Relaxed point defects in HfGe (Pnma)

Each is one defect in a periodic cell, named by the atoms that it adds and removes. Nearby atoms may have rearranged, and its site needn't be the most stable one. Unless it was free, the lattice is the bulk crystal's, which may come from another functional.

P in place of one Hf atom (Ge24Hf23P), relaxed in r2SCAN:
48
Lattice="6.9618 -3.9141 -5.3295 6.9618 -3.9141 5.3295 6.9618 -15.6564 0" pbc="T T T"
Hf 8.251 -6.888 -4.588
Ge 10.147 -12.728 -4.49
Ge 13.727 -16.569 -3.433
Hf 11.733 -14.679 -3.371
Ge 6.734 -4.955 -3.428
Hf 4.762 -2.914 -3.378
Hf 11.715 -10.769 -3.346
Hf 9.241 -12.708 -1.967
Hf 16.176 -20.575 -1.942
Hf 9.227 -8.84 -1.94
Ge 14.305 -18.579 -1.84
Ge 14.297 -14.628 -1.79
Ge 7.314 -10.792 -1.806
Ge 7.305 -6.901 -1.798
Ge 10.747 -6.855 -0.863
Ge 17.756 -18.604 -0.847
Ge 10.786 -14.67 -0.833
Ge 10.804 -10.781 -0.772
Ge 3.857 -6.847 -0.815
Ge 3.85 -2.901 -0.797
Hf 12.716 -16.621 -0.737
Hf 12.713 -12.705 -0.698
Hf 5.737 -8.836 -0.694
Hf 12.706 -8.772 -0.711
Hf 5.75 -4.879 -0.733
P 7.142 -14.679 0.488
Hf 15.188 -18.591 0.675
Hf 15.201 -14.67 0.744
Hf 8.263 -10.715 0.738
Hf 8.23 -6.846 0.736
Ge 17.115 -20.542 0.831
Ge 9.99 -16.538 0.796
Ge 9.992 -12.813 0.808
Ge 3.199 -4.903 0.847
Ge 10.171 -8.774 0.851
Ge 13.602 -16.628 1.794
Ge 13.595 -12.732 1.849
Ge 6.646 -4.886 1.808
Hf 11.702 -14.68 1.944
Ge 6.662 -8.791 1.858
Hf 4.748 -2.92 1.937
Hf 11.705 -10.772 1.958
Hf 16.207 -20.548 3.352
Ge 14.311 -18.585 3.417
Hf 9.239 -12.683 3.403
Hf 9.253 -8.785 3.398
Ge 7.331 -6.827 3.528
Hf 12.697 -16.67 4.62

P in place of one Ge atom (Ge23Hf24P), relaxed in r2SCAN:
48
Lattice="6.9618 -3.9141 -5.3295 6.9618 -3.9141 5.3295 6.9618 -15.6564 0" pbc="T T T"
Hf 8.202 -6.859 -4.617
Ge 10.094 -12.716 -4.494
Ge 13.574 -16.587 -3.516
Ge 6.605 -4.934 -3.514
Hf 11.672 -14.659 -3.38
Hf 11.68 -10.756 -3.394
Hf 4.766 -2.928 -3.366
Hf 16.121 -20.506 -1.933
Hf 9.208 -12.734 -1.938
Hf 9.211 -8.807 -1.948
P 14.29 -18.59 -1.786
Ge 14.264 -14.676 -1.837
Ge 7.307 -10.766 -1.836
Ge 7.303 -6.854 -1.839
Ge 17.757 -18.588 -0.827
Ge 10.793 -14.7 -0.819
Ge 10.782 -10.77 -0.841
Ge 10.768 -6.835 -0.838
Ge 3.814 -2.94 -0.835
Hf 12.728 -16.682 -0.743
Hf 12.683 -12.731 -0.718
Hf 5.725 -8.8 -0.721
Hf 12.678 -8.807 -0.728
Hf 5.764 -4.854 -0.748
Hf 15.155 -18.593 0.692
Hf 15.162 -14.674 0.712
Hf 8.205 -10.744 0.711
Hf 8.203 -6.842 0.715
Ge 17.073 -20.547 0.846
Ge 10.092 -16.635 0.846
Hf 8.169 -14.68 0.789
Ge 10.088 -12.729 0.84
Ge 10.12 -8.792 0.837
Ge 3.146 -4.893 0.83
Ge 13.589 -16.639 1.824
Ge 13.579 -12.731 1.828
Ge 6.621 -8.795 1.825
Ge 6.625 -4.885 1.822
Hf 11.679 -14.685 1.949
Hf 11.671 -10.779 1.939
Hf 4.718 -2.931 1.942
Hf 16.165 -20.551 3.391
Hf 9.16 -12.764 3.394
Hf 9.206 -8.81 3.377
Ge 14.268 -18.596 3.522
Ge 7.298 -6.853 3.497
Ge 10.783 -10.762 4.487
Hf 12.685 -16.638 4.602

In in place of one Hf atom (Ge24Hf23In), relaxed in r2SCAN:
48
Lattice="6.9618 -3.9141 -5.3295 6.9618 -3.9141 5.3295 6.9618 -15.6564 0" pbc="T T T"
Hf 8.219 -6.869 -4.593
Ge 10.086 -12.714 -4.503
Ge 13.587 -16.576 -3.483
Ge 6.617 -4.941 -3.46
Hf 11.684 -14.633 -3.409
Hf 11.678 -10.773 -3.367
Hf 4.714 -2.915 -3.382
Hf 16.15 -20.565 -1.962
Hf 9.212 -12.713 -1.944
Hf 9.212 -8.821 -1.942
Ge 14.23 -18.604 -1.757
Ge 14.266 -14.654 -1.822
Ge 7.301 -10.772 -1.826
Ge 7.303 -6.885 -1.813
Ge 17.736 -18.598 -0.866
Ge 10.833 -14.669 -0.887
Ge 10.792 -10.747 -0.816
Ge 10.771 -6.843 -0.828
Ge 3.836 -2.953 -0.828
Hf 12.684 -16.631 -0.739
Hf 12.687 -12.706 -0.705
Hf 5.714 -8.825 -0.71
Hf 12.686 -8.797 -0.704
Hf 5.72 -4.924 -0.729
Hf 15.152 -18.592 0.729
In 8.118 -14.697 0.682
Hf 15.153 -14.668 0.728
Hf 8.216 -10.725 0.723
Hf 8.218 -6.845 0.728
Ge 17.069 -20.524 0.838
Ge 10.131 -16.662 0.807
Ge 10.103 -12.706 0.791
Ge 10.13 -8.791 0.841
Ge 3.156 -4.908 0.837
Ge 13.569 -16.633 1.802
Ge 13.583 -12.722 1.845
Ge 6.634 -8.781 1.839
Ge 6.623 -4.912 1.812
Hf 11.702 -14.676 1.939
Hf 11.675 -10.777 1.965
Hf 4.741 -2.965 1.955
Hf 16.179 -20.549 3.397
Ge 14.243 -18.586 3.442
Hf 9.181 -12.724 3.359
Hf 9.212 -8.804 3.386
Ge 7.31 -6.841 3.523
Ge 10.764 -10.786 4.503
Hf 12.671 -16.628 4.607

In in place of one Ge atom (Ge23Hf24In), relaxed in r2SCAN:
48
Lattice="6.9618 -3.9141 -5.3295 6.9618 -3.9141 5.3295 6.9618 -15.6564 0" pbc="T T T"
Hf 8.209 -6.853 -4.614
Ge 10.121 -12.704 -4.497
Ge 13.588 -16.637 -3.506
Ge 6.634 -4.888 -3.504
Hf 11.686 -14.67 -3.386
Hf 11.691 -10.76 -3.37
Hf 4.682 -2.94 -3.409
Hf 16.238 -20.627 -1.958
Hf 9.196 -12.706 -1.955
Hf 9.203 -8.812 -1.946
In 14.266 -18.59 -1.806
Ge 14.268 -14.67 -1.833
Ge 7.291 -10.762 -1.833
Ge 7.301 -6.855 -1.828
Ge 17.727 -18.594 -0.836
Ge 10.763 -14.643 -0.848
Ge 10.782 -10.76 -0.828
Ge 10.809 -6.879 -0.829
Ge 3.861 -2.932 -0.839
Hf 12.635 -16.549 -0.688
Hf 12.69 -12.707 -0.719
Hf 5.725 -8.819 -0.713
Hf 12.697 -8.822 -0.719
Hf 5.686 -4.965 -0.675
Hf 8.217 -14.67 0.663
Hf 15.162 -14.672 0.719
Hf 8.201 -10.759 0.713
Hf 8.209 -6.85 0.716
Ge 17.073 -20.548 0.827
Hf 15.208 -18.58 0.821
Ge 10.108 -16.631 0.822
Ge 10.109 -12.708 0.822
Ge 10.097 -8.815 0.833
Ge 3.144 -4.889 0.838
Ge 13.58 -16.624 1.836
Ge 13.589 -12.711 1.833
Ge 6.633 -8.805 1.836
Ge 6.634 -4.892 1.842
Hf 11.672 -14.664 1.945
Hf 11.681 -10.757 1.953
Hf 4.727 -2.936 1.95
Hf 16.178 -20.551 3.383
Hf 9.272 -12.65 3.372
Hf 9.221 -8.801 3.392
Ge 14.254 -18.59 3.499
Ge 7.314 -6.849 3.497
Ge 10.786 -10.766 4.507
Hf 12.682 -16.625 4.608

Ga in place of one Hf atom (GaGe24Hf23), relaxed in r2SCAN:
48
Lattice="6.9618 -3.9141 -5.3295 6.9618 -3.9141 5.3295 6.9618 -15.6564 0" pbc="T T T"
Hf 8.225 -6.87 -4.594
Ge 10.111 -12.716 -4.509
Ge 13.64 -16.632 -3.525
Ge 6.63 -4.92 -3.475
Hf 11.709 -14.648 -3.407
Hf 11.69 -10.761 -3.364
Hf 4.709 -2.908 -3.369
Hf 16.152 -20.564 -1.956
Hf 9.224 -12.701 -1.964
Hf 9.22 -8.814 -1.941
Ge 14.23 -18.599 -1.763
Ge 14.271 -14.662 -1.841
Ge 7.31 -10.768 -1.831
Ge 7.301 -6.876 -1.818
Ge 17.74 -18.59 -0.879
Ge 10.834 -14.657 -0.878
Ge 10.801 -10.757 -0.805
Ge 10.776 -6.835 -0.822
Ge 3.837 -2.936 -0.809
Hf 12.693 -16.62 -0.743
Hf 12.706 -12.706 -0.711
Hf 5.722 -8.821 -0.714
Hf 12.688 -8.786 -0.703
Hf 5.723 -4.917 -0.724
Hf 15.157 -18.582 0.735
Hf 15.163 -14.671 0.716
Hf 8.22 -10.722 0.717
Hf 8.216 -6.83 0.729
Ge 17.075 -20.515 0.839
Ge 10.086 -16.609 0.804
Ga 8.097 -14.784 0.757
Ge 10.033 -12.77 0.773
Ge 10.13 -8.787 0.843
Ge 3.164 -4.904 0.841
Ge 13.581 -16.645 1.805
Ge 13.591 -12.72 1.837
Ge 6.641 -8.777 1.837
Ge 6.63 -4.877 1.829
Hf 11.723 -14.673 1.93
Hf 11.673 -10.786 1.951
Hf 4.738 -2.943 1.956
Hf 16.182 -20.534 3.397
Hf 9.192 -12.72 3.356
Hf 9.214 -8.797 3.388
Ge 7.315 -6.827 3.525
Ge 14.298 -18.56 3.578
Ge 10.771 -10.78 4.496
Hf 12.666 -16.612 4.598

Ga in place of one Ge atom (GaGe23Hf24), relaxed in r2SCAN:
48
Lattice="6.9618 -3.9141 -5.3295 6.9618 -3.9141 5.3295 6.9618 -15.6564 0" pbc="T T T"
Hf 8.195 -6.84 -4.609
Ge 10.108 -12.726 -4.496
Ge 13.6 -16.675 -3.471
Ge 6.638 -4.849 -3.472
Hf 11.692 -14.686 -3.388
Hf 11.681 -10.764 -3.381
Hf 4.69 -2.935 -3.397
Hf 16.171 -20.554 -1.95
Ga 14.246 -18.594 -1.853
Hf 9.206 -12.724 -1.95
Hf 9.199 -8.809 -1.946
Ge 14.262 -14.685 -1.831
Ge 7.3 -10.769 -1.83
Ge 7.295 -6.847 -1.831
Ge 17.739 -18.598 -0.839
Ge 10.786 -14.678 -0.842
Ge 10.781 -10.763 -0.833
Ge 10.782 -6.851 -0.838
Ge 3.829 -2.937 -0.841
Hf 12.68 -16.631 -0.707
Hf 12.688 -12.719 -0.718
Hf 5.725 -8.816 -0.716
Hf 12.688 -8.807 -0.707
Hf 5.715 -4.901 -0.706
Hf 15.153 -18.588 0.71
Hf 8.217 -14.674 0.688
Hf 15.162 -14.68 0.719
Hf 8.196 -10.771 0.72
Hf 8.196 -6.844 0.716
Ge 17.059 -20.541 0.83
Ge 10.108 -16.634 0.831
Ge 10.111 -12.712 0.834
Ge 10.092 -8.809 0.831
Ge 3.139 -4.888 0.833
Ge 13.584 -16.632 1.84
Ge 13.588 -12.713 1.834
Ge 6.626 -8.809 1.834
Ge 6.621 -4.891 1.839
Hf 11.681 -14.671 1.944
Hf 11.687 -10.749 1.947
Hf 4.719 -2.934 1.947
Hf 16.167 -20.551 3.38
Hf 9.214 -12.721 3.382
Hf 9.204 -8.809 3.386
Ge 14.26 -18.594 3.488
Ge 7.3 -6.849 3.499
Ge 10.783 -10.77 4.495
Hf 12.689 -16.636 4.623

Al in place of one Hf atom (AlGe24Hf23), relaxed in r2SCAN:
48
Lattice="6.9618 -3.9141 -5.3295 6.9618 -3.9141 5.3295 6.9618 -15.6564 0" pbc="T T T"
Hf 8.214 -6.877 -4.604
Ge 10.1 -12.724 -4.495
Ge 13.641 -16.649 -3.524
Ge 6.656 -4.882 -3.51
Hf 11.703 -14.672 -3.404
Hf 11.681 -10.769 -3.376
Hf 4.715 -2.92 -3.38
Hf 16.151 -20.548 -1.965
Hf 9.206 -12.721 -1.939
Hf 9.208 -8.816 -1.946
Ge 14.241 -18.596 -1.776
Ge 14.267 -14.668 -1.833
Ge 7.3 -10.772 -1.831
Ge 7.3 -6.867 -1.831
Ge 17.742 -18.596 -0.857
Ge 10.818 -14.675 -0.874
Ge 10.788 -10.759 -0.822
Ge 10.768 -6.84 -0.831
Ge 3.83 -2.942 -0.824
Hf 12.683 -16.631 -0.739
Hf 12.682 -12.716 -0.709
Hf 5.72 -8.82 -0.715
Hf 12.683 -8.795 -0.714
Hf 5.724 -4.914 -0.738
Hf 15.151 -18.59 0.745
Al 8.14 -14.707 0.741
Hf 15.16 -14.672 0.721
Hf 8.213 -10.723 0.719
Hf 8.204 -6.844 0.723
Ge 17.066 -20.533 0.836
Ge 10.06 -16.603 0.802
Ge 10.042 -12.755 0.797
Ge 10.125 -8.791 0.836
Ge 3.16 -4.903 0.834
Ge 13.574 -16.64 1.816
Ge 13.58 -12.724 1.836
Ge 6.628 -8.791 1.837
Ge 6.614 -4.884 1.826
Hf 11.691 -14.676 1.935
Hf 11.68 -10.771 1.942
Hf 4.723 -2.931 1.949
Hf 16.168 -20.548 3.396
Hf 9.191 -12.727 3.363
Hf 9.21 -8.804 3.383
Ge 7.302 -6.842 3.515
Ge 14.294 -18.587 3.583
Ge 10.773 -10.782 4.492
Hf 12.679 -16.633 4.608

Al in place of one Ge atom (AlGe23Hf24), relaxed in r2SCAN:
48
Lattice="6.9618 -3.9141 -5.3295 6.9618 -3.9141 5.3295 6.9618 -15.6564 0" pbc="T T T"
Hf 8.192 -6.843 -4.609
Ge 10.107 -12.724 -4.496
Ge 13.605 -16.679 -3.463
Ge 6.644 -4.844 -3.463
Hf 11.69 -14.685 -3.391
Hf 11.681 -10.764 -3.38
Hf 4.682 -2.934 -3.405
Hf 9.206 -12.724 -1.951
Hf 16.172 -20.563 -1.948
Al 14.221 -18.593 -1.898
Hf 9.2 -8.812 -1.945
Ge 14.264 -14.678 -1.831
Ge 7.299 -10.77 -1.83
Ge 7.295 -6.855 -1.829
Ge 17.732 -18.599 -0.841
Ge 10.789 -14.677 -0.845
Ge 10.781 -10.765 -0.833
Ge 10.784 -6.855 -0.838
Ge 3.841 -2.935 -0.844
Hf 12.684 -16.62 -0.699
Hf 12.69 -12.716 -0.714
Hf 5.723 -8.82 -0.713
Hf 12.689 -8.81 -0.702
Hf 5.718 -4.91 -0.698
Hf 15.145 -18.586 0.699
Hf 8.222 -14.674 0.678
Hf 15.163 -14.676 0.72
Hf 8.196 -10.77 0.718
Hf 8.199 -6.847 0.717
Ge 17.056 -20.538 0.828
Ge 10.108 -16.639 0.831
Ge 10.112 -12.712 0.834
Ge 10.092 -8.813 0.833
Ge 3.14 -4.885 0.835
Ge 13.585 -16.629 1.847
Ge 13.588 -12.713 1.839
Ge 6.628 -8.81 1.838
Ge 6.624 -4.893 1.846
Hf 11.679 -14.672 1.944
Hf 11.688 -10.751 1.947
Hf 4.721 -2.934 1.949
Hf 16.17 -20.551 3.38
Hf 9.215 -12.714 3.385
Hf 9.206 -8.804 3.389
Ge 14.256 -18.593 3.485
Ge 7.303 -6.848 3.501
Ge 10.783 -10.767 4.496
Hf 12.687 -16.633 4.627

As in place of one Hf atom (AsGe24Hf23), relaxed in r2SCAN:
48
Lattice="6.9618 -3.9141 -5.3295 6.9618 -3.9141 5.3295 6.9618 -15.6564 0" pbc="T T T"
Hf 8.249 -6.891 -4.583
Ge 10.11 -12.739 -4.469
Ge 13.687 -16.568 -3.443
Hf 11.715 -14.671 -3.366
Ge 6.706 -4.958 -3.438
Hf 4.76 -2.915 -3.384
Hf 11.689 -10.788 -3.338
Hf 16.178 -20.582 -1.94
Ge 14.283 -18.587 -1.859
Hf 9.207 -12.727 -1.926
Hf 9.229 -8.829 -1.93
Ge 14.288 -14.64 -1.789
Ge 7.313 -10.776 -1.8
Ge 7.302 -6.893 -1.791
Ge 17.745 -18.602 -0.838
Ge 10.802 -14.672 -0.826
Ge 10.794 -10.786 -0.77
Ge 3.844 -6.858 -0.804
Ge 10.773 -6.851 -0.843
Ge 3.841 -2.907 -0.814
Hf 12.707 -16.627 -0.73
Hf 12.71 -12.708 -0.691
Hf 5.727 -8.833 -0.686
Hf 12.701 -8.797 -0.709
Hf 5.735 -4.886 -0.727
As 7.479 -14.678 0.32
Hf 15.157 -18.596 0.663
Hf 15.19 -14.671 0.749
Hf 8.254 -10.715 0.746
Hf 8.233 -6.856 0.742
Ge 10.016 -16.557 0.81
Ge 10.019 -12.788 0.823
Ge 3.184 -4.915 0.848
Ge 17.084 -20.535 0.854
Ge 10.163 -8.78 0.854
Ge 13.573 -16.598 1.792
Ge 6.616 -4.933 1.799
Ge 13.593 -12.727 1.857
Ge 6.648 -8.795 1.86
Hf 4.722 -2.932 1.927
Hf 11.692 -14.667 1.956
Hf 11.695 -10.774 1.967
Ge 14.203 -18.591 3.253
Hf 16.178 -20.537 3.389
Hf 9.228 -12.688 3.402
Hf 9.248 -8.797 3.398
Ge 7.329 -6.844 3.531
Hf 12.69 -16.648 4.623

As in place of one Ge atom (AsGe23Hf24), relaxed in r2SCAN:
48
Lattice="6.9618 -3.9141 -5.3295 6.9618 -3.9141 5.3295 6.9618 -15.6564 0" pbc="T T T"
Hf 8.206 -6.864 -4.62
Ge 10.099 -12.707 -4.494
Ge 13.565 -16.574 -3.533
Ge 6.602 -4.95 -3.531
Hf 11.667 -14.654 -3.379
Hf 11.681 -10.755 -3.388
Hf 4.758 -2.932 -3.372
Hf 16.166 -20.554 -1.937
Hf 9.2 -12.725 -1.941
Hf 9.211 -8.81 -1.949
As 14.292 -18.592 -1.776
Ge 14.262 -14.672 -1.838
Ge 7.3 -10.763 -1.837
Ge 7.305 -6.858 -1.839
Ge 17.746 -18.588 -0.826
Ge 10.775 -14.683 -0.824
Ge 10.78 -10.771 -0.838
Ge 10.784 -6.853 -0.833
Ge 3.825 -2.939 -0.834
Hf 12.693 -16.634 -0.728
Hf 12.681 -12.728 -0.721
Hf 5.723 -8.803 -0.722
Hf 12.68 -8.817 -0.736
Hf 5.736 -4.898 -0.731
Hf 15.181 -18.59 0.749
Hf 15.16 -14.671 0.713
Hf 8.204 -10.742 0.71
Hf 8.205 -6.847 0.715
Ge 17.078 -20.554 0.844
Ge 10.093 -16.634 0.838
Hf 8.171 -14.679 0.765
Ge 10.086 -12.727 0.833
Ge 10.118 -8.797 0.836
Ge 3.146 -4.894 0.832
Ge 13.586 -16.634 1.823
Ge 13.579 -12.729 1.826
Ge 6.621 -8.795 1.825
Ge 6.628 -4.888 1.822
Hf 11.673 -14.681 1.948
Hf 11.667 -10.783 1.942
Hf 4.719 -2.932 1.942
Hf 16.166 -20.553 3.39
Hf 9.198 -12.719 3.388
Hf 9.209 -8.809 3.379
Ge 14.263 -18.596 3.522
Ge 7.303 -6.855 3.494
Ge 10.782 -10.761 4.493
Hf 12.679 -16.634 4.594

La in place of one Hf atom (Ge24Hf23La), relaxed in r2SCAN:
48
Lattice="6.9618 -3.9141 -5.3295 6.9618 -3.9141 5.3295 6.9618 -15.6564 0" pbc="T T T"
Hf 8.209 -6.85 -4.593
Ge 10.091 -12.706 -4.514
Ge 13.518 -16.545 -3.467
Hf 11.671 -14.61 -3.396
Hf 11.683 -10.764 -3.375
Ge 6.571 -4.952 -3.445
Hf 4.705 -2.926 -3.367
Hf 9.222 -12.699 -1.976
Hf 16.168 -20.581 -1.926
Hf 9.21 -8.811 -1.936
Ge 14.253 -18.601 -1.771
Ge 14.259 -14.656 -1.827
Ge 7.303 -10.763 -1.829
Ge 7.299 -6.867 -1.809
Ge 17.728 -18.583 -0.861
Ge 10.828 -14.662 -0.867
Ge 10.79 -10.758 -0.828
Ge 10.797 -6.857 -0.834
Ge 3.836 -2.948 -0.823
Hf 12.694 -16.631 -0.715
Hf 12.712 -12.697 -0.712
Hf 5.718 -8.813 -0.71
Hf 12.674 -8.831 -0.719
Hf 5.715 -4.909 -0.693
Hf 15.163 -18.591 0.714
La 8.193 -14.673 0.702
Hf 15.154 -14.67 0.722
Hf 8.209 -10.748 0.723
Hf 8.232 -6.847 0.722
Ge 17.085 -20.522 0.832
Ge 10.186 -16.708 0.849
Ge 10.178 -12.65 0.828
Ge 10.125 -8.803 0.843
Ge 3.138 -4.906 0.842
Ge 13.582 -16.638 1.813
Ge 13.595 -12.715 1.846
Ge 6.642 -8.779 1.833
Ge 6.644 -4.918 1.817
Hf 11.711 -14.67 1.939
Hf 4.743 -2.987 1.943
Hf 11.682 -10.766 1.985
Hf 16.197 -20.558 3.364
Ge 14.222 -18.595 3.373
Hf 9.197 -12.695 3.39
Hf 9.214 -8.807 3.39
Ge 7.322 -6.843 3.508
Ge 10.776 -10.769 4.515
Hf 12.657 -16.611 4.592

La in place of one Ge atom (Ge23Hf24La), relaxed in r2SCAN:
48
Lattice="6.9618 -3.9141 -5.3295 6.9618 -3.9141 5.3295 6.9618 -15.6564 0" pbc="T T T"
Hf 8.222 -6.858 -4.652
Ge 10.208 -12.632 -4.487
Ge 13.601 -16.682 -3.419
Hf 11.71 -14.639 -3.407
Hf 11.722 -10.713 -3.391
Ge 6.685 -4.877 -3.416
Hf 4.708 -3 -3.427
Hf 16.219 -20.642 -1.975
Hf 9.159 -12.637 -1.977
Hf 9.219 -8.847 -1.987
Ge 14.294 -14.588 -1.894
Ge 7.25 -10.758 -1.869
Ge 7.336 -6.941 -1.881
La 13.943 -18.594 -1.136
Ge 17.697 -18.616 -0.856
Ge 10.646 -14.524 -0.878
Ge 10.792 -10.742 -0.852
Ge 10.816 -6.898 -0.862
Hf 12.521 -16.26 -0.755
Ge 3.987 -2.933 -0.847
Hf 12.684 -12.68 -0.745
Hf 5.71 -8.834 -0.731
Hf 12.723 -8.818 -0.702
Hf 5.596 -5.255 -0.738
Hf 15.153 -14.687 0.681
Hf 8.175 -10.765 0.681
Hf 8.24 -6.837 0.681
Ge 17.188 -20.62 0.825
Ge 10.097 -16.626 0.797
Hf 8.186 -14.669 0.766
Ge 10.087 -12.69 0.825
Ge 10.097 -8.843 0.811
Ge 3.141 -4.9 0.792
Hf 15.509 -18.576 1.012
Ge 13.588 -16.66 1.761
Ge 13.591 -12.728 1.8
Ge 6.655 -8.771 1.815
Ge 6.68 -4.845 1.772
Hf 11.657 -14.672 1.92
Hf 11.69 -10.784 1.931
Hf 4.73 -2.94 1.923
Hf 16.199 -20.563 3.379
Hf 9.192 -12.711 3.353
Hf 9.232 -8.751 3.369
Ge 7.322 -6.816 3.47
Ge 14.283 -18.585 3.564
Ge 10.661 -10.854 4.435
Hf 12.7 -16.628 4.61

Sb in place of one Hf atom (Ge24Hf23Sb), relaxed in r2SCAN:
48
Lattice="6.9618 -3.9141 -5.3295 6.9618 -3.9141 5.3295 6.9618 -15.6564 0" pbc="T T T"
Hf 8.242 -6.882 -4.576
Ge 10.089 -12.732 -4.474
Ge 13.627 -16.553 -3.446
Hf 11.695 -14.646 -3.38
Ge 6.67 -4.951 -3.439
Hf 4.736 -2.913 -3.371
Hf 11.678 -10.787 -3.341
Hf 16.176 -20.582 -1.937
Hf 9.203 -12.736 -1.91
Hf 9.231 -8.815 -1.926
Ge 14.259 -18.596 -1.83
Ge 14.277 -14.642 -1.793
Ge 7.321 -10.766 -1.8
Ge 7.303 -6.884 -1.786
Ge 17.743 -18.596 -0.852
Ge 10.856 -14.664 -0.839
Ge 10.793 -10.77 -0.783
Ge 10.795 -6.845 -0.83
Ge 3.832 -2.92 -0.82
Hf 12.701 -16.636 -0.725
Hf 12.713 -12.694 -0.684
Hf 5.724 -8.829 -0.686
Hf 12.698 -8.809 -0.706
Hf 5.722 -4.896 -0.72
Sb 7.873 -14.663 0.345
Hf 15.147 -18.597 0.671
Hf 15.18 -14.667 0.747
Hf 8.239 -6.857 0.743
Ge 10.093 -16.607 0.831
Ge 10.095 -12.725 0.84
Hf 8.24 -10.711 0.751
Ge 3.169 -4.918 0.847
Ge 17.073 -20.525 0.856
Ge 10.156 -8.785 0.856
Ge 13.572 -16.597 1.791
Ge 6.615 -4.95 1.792
Ge 13.601 -12.716 1.866
Ge 6.642 -8.786 1.859
Hf 4.718 -2.956 1.925
Hf 11.714 -14.66 1.955
Hf 11.697 -10.763 1.98
Ge 14.155 -18.597 3.208
Hf 16.174 -20.521 3.409
Hf 9.211 -12.692 3.397
Hf 9.239 -8.804 3.399
Ge 7.333 -6.843 3.531
Ge 10.794 -10.78 4.526
Hf 12.687 -16.627 4.619

Sb in place of one Ge atom (Ge23Hf24Sb), relaxed in r2SCAN:
48
Lattice="6.9618 -3.9141 -5.3295 6.9618 -3.9141 5.3295 6.9618 -15.6564 0" pbc="T T T"
Hf 8.211 -6.868 -4.621
Ge 10.109 -12.692 -4.497
Ge 13.549 -16.566 -3.559
Ge 6.598 -4.963 -3.557
Hf 11.658 -14.65 -3.38
Hf 11.685 -10.756 -3.373
Hf 4.727 -2.94 -3.383
Hf 9.188 -12.708 -1.952
Hf 16.239 -20.634 -1.948
Hf 9.209 -8.816 -1.947
Sb 14.284 -18.593 -1.788
Ge 14.263 -14.667 -1.836
Ge 7.287 -10.758 -1.836
Ge 7.307 -6.863 -1.833
Ge 17.734 -18.588 -0.828
Ge 10.747 -14.649 -0.838
Ge 10.776 -10.771 -0.832
Ge 10.81 -6.888 -0.82
Ge 3.839 -2.937 -0.827
Hf 12.634 -16.554 -0.702
Hf 12.68 -12.721 -0.723
Hf 5.72 -8.808 -0.719
Hf 12.688 -8.835 -0.745
Hf 5.691 -4.968 -0.693
Hf 8.184 -14.675 0.712
Hf 15.156 -14.663 0.716
Hf 8.201 -10.744 0.708
Hf 8.21 -6.86 0.718
Ge 17.08 -20.563 0.833
Hf 15.217 -18.584 0.831
Ge 10.095 -16.631 0.825
Ge 10.09 -12.721 0.819
Ge 10.111 -8.812 0.836
Ge 3.145 -4.894 0.84
Ge 13.579 -16.626 1.82
Ge 13.579 -12.721 1.826
Ge 6.621 -8.8 1.83
Ge 6.634 -4.895 1.827
Hf 11.667 -14.672 1.947
Hf 4.721 -2.936 1.948
Hf 11.662 -10.782 1.953
Hf 16.172 -20.557 3.386
Hf 9.263 -12.649 3.373
Hf 9.217 -8.807 3.385
Ge 14.252 -18.596 3.516
Ge 7.312 -6.86 3.492
Ge 10.778 -10.76 4.511
Hf 12.671 -16.629 4.583

Zn in place of one Hf atom (Ge24Hf23Zn), relaxed in r2SCAN:
48
Lattice="6.9618 -3.9141 -5.3295 6.9618 -3.9141 5.3295 6.9618 -15.6564 0" pbc="T T T"
Hf 8.189 -6.883 -4.623
Ge 10.099 -12.712 -4.518
Ge 13.632 -16.675 -3.552
Ge 6.659 -4.85 -3.535
Hf 11.689 -14.662 -3.409
Hf 11.682 -10.755 -3.394
Hf 4.697 -2.924 -3.39
Hf 16.149 -20.565 -1.961
Hf 9.203 -12.704 -1.98
Hf 9.185 -8.813 -1.962
Ge 14.241 -14.68 -1.861
Ge 7.281 -6.857 -1.86
Ge 7.283 -10.776 -1.848
Ge 14.211 -18.594 -1.747
Ge 17.727 -18.591 -0.859
Ge 10.778 -14.674 -0.885
Ge 10.785 -10.741 -0.852
Ge 10.765 -6.85 -0.845
Ge 3.831 -2.966 -0.844
Hf 12.667 -16.619 -0.739
Hf 12.67 -12.718 -0.731
Hf 5.708 -8.815 -0.736
Hf 12.672 -8.792 -0.732
Hf 5.72 -4.928 -0.734
Hf 15.152 -18.585 0.74
Hf 15.135 -14.68 0.698
Hf 8.191 -10.725 0.696
Hf 8.191 -6.838 0.703
Ge 17.066 -20.531 0.816
Ge 10.078 -16.676 0.759
Ge 10.072 -12.691 0.752
Ge 10.109 -8.795 0.821
Ge 3.139 -4.906 0.822
Zn 8.581 -14.688 1.306
Ge 13.571 -16.666 1.829
Ge 13.559 -12.736 1.823
Ge 6.619 -8.786 1.818
Ge 6.627 -4.856 1.837
Hf 11.649 -14.69 1.923
Hf 11.674 -10.767 1.935
Hf 4.714 -2.943 1.939
Hf 16.17 -20.568 3.36
Hf 9.186 -12.712 3.36
Hf 9.189 -8.808 3.367
Ge 7.289 -6.843 3.497
Ge 14.354 -18.588 3.731
Ge 10.76 -10.773 4.479
Hf 12.655 -16.632 4.586
